Relaxed structures from a DFT study of these cases:
- butanethiol adsorbed on Ru(0001), with a quarter layer of O in hcp hollows (2×2)
- the reaction BuSH → SBu* + H* (by S-H scission, with the H going to the surface's O; BuSH = butanethiol) on Ru(0001), with a quarter layer of O in hcp hollows (2×2)
- the reaction BuSH → SBu* + H* (by S-H scission, on the surface's metal atoms; BuSH = butanethiol) on Ru(0001), with a quarter layer of O in hcp hollows (2×2)

They can include metastable forms and reference structures, such as a clean host or a free molecule. Learned potentials proposed many of the starting structures, and made any amorphous part.

A slab (C4H10O4Ru64S), relaxed in r2SCAN+rVV10 with the first 32 atoms held:
83
Lattice="10.788 0 0 -5.394 9.3427 0 0 0 27.5" pbc="T T F"
Ru 0 1.557 6
Ru 2.697 1.557 6
Ru 5.394 1.557 6
Ru 8.091 1.557 6
Ru -1.348 3.893 6
Ru 1.348 3.893 6
Ru 4.045 3.893 6
Ru 6.743 3.893 6
Ru -2.697 6.228 6
Ru 0 6.228 6
Ru 2.697 6.228 6
Ru 5.394 6.228 6
Ru -4.045 8.564 6
Ru -1.348 8.564 6
Ru 1.348 8.564 6
Ru 4.045 8.564 6
Ru 1.348 0.779 8.126
Ru 4.045 0.779 8.126
Ru 6.743 0.779 8.126
Ru 9.44 0.779 8.126
Ru 0 3.114 8.126
Ru 2.697 3.114 8.126
Ru 5.394 3.114 8.126
Ru 8.091 3.114 8.126
Ru -1.348 5.45 8.126
Ru 1.348 5.45 8.126
Ru 4.045 5.45 8.126
Ru 6.743 5.45 8.126
Ru -2.697 7.786 8.126
Ru 0 7.786 8.126
Ru 2.697 7.786 8.126
Ru 5.394 7.786 8.126
Ru -0.005 1.558 10.217
Ru 5.39 1.557 10.217
Ru -2.702 6.231 10.216
Ru 2.69 6.232 10.218
Ru 2.693 1.529 10.28
Ru 8.087 1.531 10.276
Ru -1.327 3.908 10.278
Ru 1.321 3.907 10.278
Ru 4.068 3.908 10.272
Ru 6.716 3.909 10.273
Ru -0.002 6.205 10.279
Ru 5.391 6.201 10.273
Ru -4.024 8.58 10.277
Ru -1.374 8.578 10.279
Ru 1.369 8.58 10.275
Ru 4.02 8.578 10.276
Ru 2.694 3.117 12.273
Ru 8.087 3.117 12.272
Ru -0.008 7.782 12.347
Ru 5.391 7.787 12.274
Ru 1.421 0.735 12.371
Ru 3.953 0.748 12.368
Ru 6.825 0.748 12.363
Ru 9.358 0.736 12.366
Ru -0.005 3.205 12.373
Ru 5.393 3.212 12.365
Ru -1.278 5.396 12.363
Ru 1.269 5.393 12.362
Ru 4.129 5.401 12.362
Ru 6.661 5.406 12.37
Ru -2.716 7.876 12.363
Ru 2.706 7.873 12.365
O -0.005 1.559 13.507
O 5.393 1.572 13.491
O -2.704 6.227 13.515
O 2.707 6.21 13.49
S -0.267 7.985 14.725
H 2.468 8.592 14.856
H -1.207 7.049 14.985
H 4.902 8.797 15.348
H 1.348 6.299 15.351
H 3.7 6.647 15.815
C 1.057 7.258 15.777
C 2.236 8.209 15.861
C 3.49 7.54 16.413
C 4.691 8.477 16.375
H 1.969 9.088 16.458
H 0.591 7.099 16.752
H 5.588 7.993 16.763
H 9.905 0.037 16.963
H 3.308 7.198 17.437

A slab (C4H10O4Ru64S), relaxed in r2SCAN+rVV10 with the first 32 atoms held:
83
Lattice="10.788 0 0 -5.394 9.3427 0 0 0 27.5" pbc="T T F"
Ru 0 1.557 6
Ru 2.697 1.557 6
Ru 5.394 1.557 6
Ru 8.091 1.557 6
Ru -1.348 3.893 6
Ru 1.348 3.893 6
Ru 4.045 3.893 6
Ru 6.743 3.893 6
Ru -2.697 6.228 6
Ru 0 6.228 6
Ru 2.697 6.228 6
Ru 5.394 6.228 6
Ru -4.045 8.564 6
Ru -1.348 8.564 6
Ru 1.348 8.564 6
Ru 4.045 8.564 6
Ru 1.348 0.779 8.126
Ru 4.045 0.779 8.126
Ru 6.743 0.779 8.126
Ru 9.44 0.779 8.126
Ru 0 3.114 8.126
Ru 2.697 3.114 8.126
Ru 5.394 3.114 8.126
Ru 8.091 3.114 8.126
Ru -1.348 5.45 8.126
Ru 1.348 5.45 8.126
Ru 4.045 5.45 8.126
Ru 6.743 5.45 8.126
Ru -2.697 7.786 8.126
Ru 0 7.786 8.126
Ru 2.697 7.786 8.126
Ru 5.394 7.786 8.126
Ru -0.005 1.56 10.217
Ru 5.388 1.561 10.219
Ru -2.703 6.231 10.217
Ru 2.692 6.229 10.218
Ru 2.695 1.533 10.279
Ru 8.089 1.529 10.273
Ru -1.327 3.911 10.275
Ru 1.324 3.905 10.278
Ru 4.067 3.909 10.273
Ru 6.716 3.907 10.275
Ru -0.005 6.202 10.279
Ru 5.389 6.202 10.275
Ru -4.023 8.579 10.277
Ru -1.375 8.58 10.279
Ru 1.37 8.581 10.274
Ru 4.019 8.58 10.273
Ru 2.689 3.112 12.345
Ru 8.087 3.116 12.27
Ru -0.003 7.789 12.274
Ru 5.389 7.787 12.273
Ru 1.418 0.724 12.362
Ru 3.968 0.724 12.367
Ru 6.824 0.731 12.367
Ru 9.357 0.734 12.37
Ru -0.021 3.203 12.362
Ru 5.402 3.202 12.365
Ru -1.274 5.404 12.371
Ru 1.255 5.419 12.366
Ru 4.128 5.418 12.362
Ru 6.663 5.407 12.365
Ru -2.701 7.876 12.374
Ru 2.696 7.882 12.367
O 5.401 1.544 13.501
O -0.008 1.555 13.514
O -2.7 6.228 13.506
O 2.696 6.243 13.493
S 2.4 3.318 14.712
H 5.337 3.897 14.892
H 1.566 2.294 14.996
H 5.991 6.283 15.286
H 4.128 1.813 15.492
H 3.637 5.568 15.725
C 3.763 2.78 15.834
C 4.874 3.812 15.886
C 5.608 6.188 16.308
C 4.452 5.198 16.356
H 5.658 3.413 16.539
H 5.298 7.18 16.641
H 3.276 2.673 16.806
H 6.442 5.863 16.936
H 4.049 5.131 17.373

A slab (C4H10O4Ru64S), relaxed in r2SCAN+rVV10 with the first 32 atoms held:
83
Lattice="10.788 0 0 -5.394 9.3427 0 0 0 27.5" pbc="T T F"
Ru 0 1.557 6
Ru 2.697 1.557 6
Ru 5.394 1.557 6
Ru 8.091 1.557 6
Ru -1.348 3.893 6
Ru 1.348 3.893 6
Ru 4.045 3.893 6
Ru 6.743 3.893 6
Ru -2.697 6.228 6
Ru 0 6.228 6
Ru 2.697 6.228 6
Ru 5.394 6.228 6
Ru -4.045 8.564 6
Ru -1.348 8.564 6
Ru 1.348 8.564 6
Ru 4.045 8.564 6
Ru 1.348 0.779 8.126
Ru 4.045 0.779 8.126
Ru 6.743 0.779 8.126
Ru 9.44 0.779 8.126
Ru 0 3.114 8.126
Ru 2.697 3.114 8.126
Ru 5.394 3.114 8.126
Ru 8.091 3.114 8.126
Ru -1.348 5.45 8.126
Ru 1.348 5.45 8.126
Ru 4.045 5.45 8.126
Ru 6.743 5.45 8.126
Ru -2.697 7.786 8.126
Ru 0 7.786 8.126
Ru 2.697 7.786 8.126
Ru 5.394 7.786 8.126
Ru -0.004 1.561 10.217
Ru 5.387 1.561 10.218
Ru -2.702 6.231 10.218
Ru 2.692 6.23 10.217
Ru 2.694 1.533 10.281
Ru 8.086 1.53 10.274
Ru -1.33 3.911 10.273
Ru 1.324 3.907 10.276
Ru 4.065 3.906 10.278
Ru 6.715 3.906 10.283
Ru -0.005 6.204 10.273
Ru 5.391 6.202 10.278
Ru -4.024 8.582 10.278
Ru -1.375 8.581 10.28
Ru 1.371 8.581 10.273
Ru 4.019 8.579 10.272
Ru 8.09 3.116 12.279
Ru -0.002 7.788 12.272
Ru 5.39 7.788 12.272
Ru 1.419 0.724 12.365
Ru 3.968 0.723 12.369
Ru 6.82 0.731 12.366
Ru 9.351 0.728 12.362
Ru 2.678 3.124 12.351
Ru -0.015 3.204 12.354
Ru 5.403 3.207 12.371
Ru -1.275 5.411 12.361
Ru 1.26 5.42 12.36
Ru 4.128 5.421 12.359
Ru 6.66 5.408 12.373
Ru -2.701 7.875 12.373
Ru 2.694 7.879 12.369
O -0.019 1.547 13.493
O 5.402 1.551 13.494
O -2.697 6.225 13.51
O 2.696 6.236 13.512
S 2.929 3.173 14.738
H 0.278 4.468 14.834
H 8.747 3.457 14.926
H 3.063 4.492 15.005
H 0.939 2.06 15.387
H 9.425 2.014 15.68
C 1.439 2.937 15.796
C 9.022 3.005 15.891
C 0.528 4.15 15.856
H 1.075 4.984 16.309
H 8.103 2.882 16.466
C -0.772 3.899 16.624
H 1.835 2.687 16.783
H -1.239 4.869 16.817
H -0.541 3.47 17.606

A slab (C4H10O4Ru64S), relaxed in r2SCAN+rVV10 with the first 32 atoms held:
83
Lattice="10.788 0 0 -5.394 9.3427 0 0 0 27.5" pbc="T T F"
Ru 0 1.557 6
Ru 2.697 1.557 6
Ru 5.394 1.557 6
Ru 8.091 1.557 6
Ru -1.348 3.893 6
Ru 1.348 3.893 6
Ru 4.045 3.893 6
Ru 6.743 3.893 6
Ru -2.697 6.228 6
Ru 0 6.228 6
Ru 2.697 6.228 6
Ru 5.394 6.228 6
Ru -4.045 8.564 6
Ru -1.348 8.564 6
Ru 1.348 8.564 6
Ru 4.045 8.564 6
Ru 1.348 0.779 8.126
Ru 4.045 0.779 8.126
Ru 6.743 0.779 8.126
Ru 9.44 0.779 8.126
Ru 0 3.114 8.126
Ru 2.697 3.114 8.126
Ru 5.394 3.114 8.126
Ru 8.091 3.114 8.126
Ru -1.348 5.45 8.126
Ru 1.348 5.45 8.126
Ru 4.045 5.45 8.126
Ru 6.743 5.45 8.126
Ru -2.697 7.786 8.126
Ru 0 7.786 8.126
Ru 2.697 7.786 8.126
Ru 5.394 7.786 8.126
Ru -0.004 1.56 10.217
Ru 5.387 1.561 10.217
Ru -2.702 6.232 10.217
Ru 2.692 6.229 10.218
Ru 2.694 1.533 10.276
Ru 8.087 1.531 10.273
Ru -1.327 3.911 10.278
Ru 1.323 3.906 10.281
Ru 4.063 3.909 10.279
Ru 6.716 3.91 10.278
Ru -0.004 6.201 10.28
Ru 5.388 6.201 10.283
Ru -4.024 8.578 10.272
Ru -1.373 8.578 10.273
Ru 1.371 8.582 10.273
Ru 4.018 8.579 10.274
Ru 8.088 3.116 12.272
Ru -0.003 7.788 12.272
Ru 5.391 7.789 12.278
Ru 1.416 0.727 12.353
Ru 3.974 0.724 12.36
Ru 6.819 0.736 12.37
Ru 9.348 0.733 12.362
Ru 2.69 3.101 12.352
Ru -0.016 3.21 12.365
Ru 5.407 3.207 12.36
Ru -1.276 5.409 12.374
Ru 1.259 5.416 12.368
Ru 4.127 5.417 12.371
Ru 6.663 5.407 12.374
Ru -2.697 7.875 12.36
Ru 2.692 7.883 12.366
O -0.022 1.554 13.493
O 5.397 1.56 13.512
O -2.703 6.239 13.51
O 2.692 6.245 13.494
S 2.857 3.286 14.742
H 2.661 0.346 14.835
H 6.014 8.215 14.896
H 4.07 2.749 15.006
H 0.901 2.118 15.392
H 10.489 0.148 15.694
C 1.911 2.111 15.8
C 2.506 0.717 15.858
C 5.761 8.646 15.876
H 3.5 0.772 16.315
H 5.206 7.888 16.43
C -3.755 9.05 16.614
H 1.894 2.579 16.787
H -3.148 8.157 16.792
H 1.384 0.107 17.603

A slab (C4H10O4Ru64S), relaxed in r2SCAN+rVV10 with the first 32 atoms held:
83
Lattice="10.788 0 0 -5.394 9.3427 0 0 0 27.5" pbc="T T F"
Ru 0 1.557 6
Ru 2.697 1.557 6
Ru 5.394 1.557 6
Ru 8.091 1.557 6
Ru -1.348 3.893 6
Ru 1.348 3.893 6
Ru 4.045 3.893 6
Ru 6.743 3.893 6
Ru -2.697 6.228 6
Ru 0 6.228 6
Ru 2.697 6.228 6
Ru 5.394 6.228 6
Ru -4.045 8.564 6
Ru -1.348 8.564 6
Ru 1.348 8.564 6
Ru 4.045 8.564 6
Ru 1.348 0.779 8.126
Ru 4.045 0.779 8.126
Ru 6.743 0.779 8.126
Ru 9.44 0.779 8.126
Ru 0 3.114 8.126
Ru 2.697 3.114 8.126
Ru 5.394 3.114 8.126
Ru 8.091 3.114 8.126
Ru -1.348 5.45 8.126
Ru 1.348 5.45 8.126
Ru 4.045 5.45 8.126
Ru 6.743 5.45 8.126
Ru -2.697 7.786 8.126
Ru 0 7.786 8.126
Ru 2.697 7.786 8.126
Ru 5.394 7.786 8.126
Ru -0.005 1.56 10.217
Ru 5.389 1.562 10.218
Ru -2.702 6.23 10.217
Ru 2.692 6.228 10.218
Ru 2.695 1.533 10.279
Ru 8.09 1.529 10.273
Ru -1.327 3.91 10.276
Ru 1.324 3.906 10.278
Ru 4.066 3.908 10.276
Ru 6.716 3.907 10.277
Ru -0.004 6.201 10.28
Ru 5.389 6.202 10.277
Ru -4.024 8.579 10.278
Ru -1.375 8.579 10.278
Ru 1.371 8.58 10.272
Ru 4.02 8.58 10.273
Ru 2.689 3.109 12.346
Ru 8.088 3.115 12.272
Ru -0.002 7.788 12.273
Ru 5.39 7.787 12.273
Ru 1.419 0.724 12.362
Ru 3.968 0.723 12.363
Ru 6.826 0.729 12.363
Ru 9.358 0.733 12.37
Ru -0.02 3.204 12.361
Ru 5.403 3.203 12.365
Ru -1.276 5.405 12.371
Ru 1.255 5.418 12.368
Ru 4.127 5.418 12.364
Ru 6.661 5.406 12.369
Ru -2.701 7.877 12.373
Ru 2.696 7.882 12.365
O 5.406 1.542 13.492
O -0.009 1.555 13.514
O -2.702 6.23 13.507
O 2.695 6.243 13.492
S 2.424 3.313 14.72
H 1.463 2.397 14.969
H 5.141 3.944 14.96
H 4.035 1.616 15.337
H 6.458 2.07 15.82
C 3.72 2.559 15.784
C 4.885 3.521 15.942
C 6.129 2.848 16.517
H 6.931 3.591 16.557
H 4.579 4.366 16.568
H 3.219 2.363 16.733
H 5.185 1.434 17.878
C 5.913 2.248 17.901
H 6.843 1.84 18.301
H 5.55 3.001 18.606

A slab (C4H10O4Ru64S), relaxed in r2SCAN+rVV10 with the first 32 atoms held:
83
Lattice="10.788 0 0 -5.394 9.3427 0 0 0 27.5" pbc="T T F"
Ru 0 1.557 6
Ru 2.697 1.557 6
Ru 5.394 1.557 6
Ru 8.091 1.557 6
Ru -1.348 3.893 6
Ru 1.348 3.893 6
Ru 4.045 3.893 6
Ru 6.743 3.893 6
Ru -2.697 6.228 6
Ru 0 6.228 6
Ru 2.697 6.228 6
Ru 5.394 6.228 6
Ru -4.045 8.564 6
Ru -1.348 8.564 6
Ru 1.348 8.564 6
Ru 4.045 8.564 6
Ru 1.348 0.779 8.126
Ru 4.045 0.779 8.126
Ru 6.743 0.779 8.126
Ru 9.44 0.779 8.126
Ru 0 3.114 8.126
Ru 2.697 3.114 8.126
Ru 5.394 3.114 8.126
Ru 8.091 3.114 8.126
Ru -1.348 5.45 8.126
Ru 1.348 5.45 8.126
Ru 4.045 5.45 8.126
Ru 6.743 5.45 8.126
Ru -2.697 7.786 8.126
Ru 0 7.786 8.126
Ru 2.697 7.786 8.126
Ru 5.394 7.786 8.126
Ru -0.003 1.56 10.218
Ru 5.386 1.562 10.218
Ru -2.702 6.233 10.217
Ru 2.693 6.231 10.216
Ru 2.694 1.532 10.276
Ru 8.087 1.53 10.273
Ru -1.328 3.912 10.277
Ru 1.324 3.907 10.28
Ru 4.064 3.908 10.278
Ru 6.716 3.908 10.28
Ru -0.005 6.202 10.278
Ru 5.391 6.202 10.278
Ru -4.026 8.58 10.276
Ru -1.374 8.581 10.275
Ru 1.37 8.581 10.272
Ru 4.018 8.578 10.273
Ru 2.688 3.123 12.348
Ru 8.088 3.115 12.273
Ru -0.003 7.788 12.272
Ru 5.39 7.789 12.275
Ru 1.415 0.728 12.364
Ru 3.973 0.724 12.363
Ru 6.82 0.731 12.366
Ru 9.346 0.73 12.362
Ru -0.017 3.213 12.361
Ru 5.407 3.21 12.369
Ru -1.273 5.409 12.374
Ru 1.261 5.417 12.364
Ru 4.127 5.421 12.362
Ru 6.662 5.409 12.372
Ru -2.697 7.878 12.365
Ru 2.693 7.878 12.368
O -0.033 1.561 13.487
O 5.402 1.55 13.493
O -2.7 6.233 13.506
O 2.695 6.237 13.516
S 2.993 3.227 14.727
H 2.042 0.588 14.828
H 2.695 4.517 14.995
H 6.17 7.821 15.168
H 0.707 2.758 15.354
H -0.271 0.63 15.837
C 1.843 0.975 15.84
C 1.674 2.482 15.775
C 6.101 8.098 16.228
C 0.606 0.267 16.382
H 2.729 0.72 16.43
H 5.229 7.593 16.646
H -3.796 7.701 16.721
H 1.792 2.949 16.755
H 0.457 0.533 17.434

A slab (C4H10O4Ru64S), relaxed in r2SCAN+rVV10 with the first 32 atoms held:
83
Lattice="10.788 0 0 -5.394 9.3427 0 0 0 27.5" pbc="T T F"
Ru 0 1.557 6
Ru 2.697 1.557 6
Ru 5.394 1.557 6
Ru 8.091 1.557 6
Ru -1.348 3.893 6
Ru 1.348 3.893 6
Ru 4.045 3.893 6
Ru 6.743 3.893 6
Ru -2.697 6.228 6
Ru 0 6.228 6
Ru 2.697 6.228 6
Ru 5.394 6.228 6
Ru -4.045 8.564 6
Ru -1.348 8.564 6
Ru 1.348 8.564 6
Ru 4.045 8.564 6
Ru 1.348 0.779 8.126
Ru 4.045 0.779 8.126
Ru 6.743 0.779 8.126
Ru 9.44 0.779 8.126
Ru 0 3.114 8.126
Ru 2.697 3.114 8.126
Ru 5.394 3.114 8.126
Ru 8.091 3.114 8.126
Ru -1.348 5.45 8.126
Ru 1.348 5.45 8.126
Ru 4.045 5.45 8.126
Ru 6.743 5.45 8.126
Ru -2.697 7.786 8.126
Ru 0 7.786 8.126
Ru 2.697 7.786 8.126
Ru 5.394 7.786 8.126
Ru -0.007 1.572 10.227
Ru 5.391 1.558 10.219
Ru -2.706 6.227 10.226
Ru 2.695 6.227 10.219
Ru 2.697 1.529 10.274
Ru 8.087 1.529 10.277
Ru -1.335 3.918 10.28
Ru 1.33 3.916 10.267
Ru 4.068 3.903 10.263
Ru 6.717 3.901 10.268
Ru -0.001 6.196 10.259
Ru 5.388 6.198 10.259
Ru -4.03 8.588 10.267
Ru -1.371 8.579 10.278
Ru 1.37 8.579 10.282
Ru 4.022 8.586 10.268
Ru 2.693 3.132 12.268
Ru 8.087 3.115 12.289
Ru 0.004 3.166 12.344
Ru 6.634 5.402 12.347
Ru 0.007 7.801 12.316
Ru 5.385 7.783 12.258
Ru 6.816 0.736 12.368
Ru 9.36 0.738 12.368
Ru 1.399 0.765 12.376
Ru 3.988 0.756 12.377
Ru 5.385 3.201 12.364
Ru -1.331 5.415 12.432
Ru 1.328 5.406 12.44
Ru 4.134 5.401 12.353
Ru -2.727 7.871 12.357
Ru 2.719 7.891 12.362
H 2.68 0.016 13.529
O -0.037 1.565 13.532
O 5.422 1.578 13.522
O -2.855 6.248 13.515
O 2.838 6.271 13.529
S 0.003 6.255 14.105
H 8.437 2.836 14.473
H -0.101 3.602 15.105
H -2.304 5.125 15.417
C 8.174 3.015 15.538
H 7.087 3.058 15.606
C 0.234 5.587 15.823
C -0.417 4.224 15.952
C -1.945 4.289 16.023
H 1.317 5.571 15.954
H 8.528 2.122 16.062
H -0.207 6.335 16.485
H -0.01 3.735 16.844
H -2.253 4.501 17.052

A slab (C4H10O4Ru64S), relaxed in r2SCAN+rVV10 with the first 32 atoms held:
83
Lattice="10.788 0 0 -5.394 9.3427 0 0 0 27.5" pbc="T T F"
Ru 0 1.557 6
Ru 2.697 1.557 6
Ru 5.394 1.557 6
Ru 8.091 1.557 6
Ru -1.348 3.893 6
Ru 1.348 3.893 6
Ru 4.045 3.893 6
Ru 6.743 3.893 6
Ru -2.697 6.228 6
Ru 0 6.228 6
Ru 2.697 6.228 6
Ru 5.394 6.228 6
Ru -4.045 8.564 6
Ru -1.348 8.564 6
Ru 1.348 8.564 6
Ru 4.045 8.564 6
Ru 1.348 0.779 8.126
Ru 4.045 0.779 8.126
Ru 6.743 0.779 8.126
Ru 9.44 0.779 8.126
Ru 0 3.114 8.126
Ru 2.697 3.114 8.126
Ru 5.394 3.114 8.126
Ru 8.091 3.114 8.126
Ru -1.348 5.45 8.126
Ru 1.348 5.45 8.126
Ru 4.045 5.45 8.126
Ru 6.743 5.45 8.126
Ru -2.697 7.786 8.126
Ru 0 7.786 8.126
Ru 2.697 7.786 8.126
Ru 5.394 7.786 8.126
Ru -0.003 1.551 10.219
Ru 5.394 1.561 10.243
Ru 4.053 3.913 10.237
Ru -2.709 6.227 10.223
Ru 2.697 6.235 10.229
Ru -1.38 8.559 10.244
Ru 1.37 8.572 10.241
Ru 2.677 1.538 10.266
Ru 8.102 1.548 10.266
Ru -1.337 3.908 10.286
Ru 1.33 3.907 10.286
Ru 6.737 3.905 10.255
Ru -0.01 6.213 10.285
Ru 5.378 6.204 10.277
Ru -4.032 8.585 10.279
Ru 4.024 8.585 10.275
Ru 4.021 0.718 12.305
Ru 6.757 0.751 12.326
Ru 2.7 3.087 12.305
Ru 5.445 3.12 12.318
Ru 8.058 3.094 12.283
Ru 6.709 5.429 12.342
Ru -0.007 7.848 12.27
Ru 5.381 7.779 12.279
Ru 1.42 0.723 12.372
Ru 9.352 0.726 12.373
Ru -0.007 3.2 12.374
Ru -1.279 5.398 12.384
Ru 1.251 5.422 12.373
Ru -2.736 7.849 12.359
Ru 2.709 7.866 12.354
Ru 4.096 5.436 12.457
O -0.008 1.549 13.499
O -2.695 6.227 13.529
O 2.605 6.313 13.542
O -0.003 9.324 13.863
S 4.061 3.72 14.035
H 0.014 9.251 14.822
H 1.303 4.333 14.919
H 2.408 2.274 15.861
H -0.115 2.506 15.889
C 3.843 3.875 15.867
C 1.313 4.127 15.996
H -0.851 4.094 16.09
H 3.902 4.947 16.072
C 2.526 3.264 16.318
H 4.716 3.375 16.29
C -0.003 3.472 16.386
H 1.421 5.101 16.487
H 2.591 3.102 17.401
H -0.064 3.309 17.466
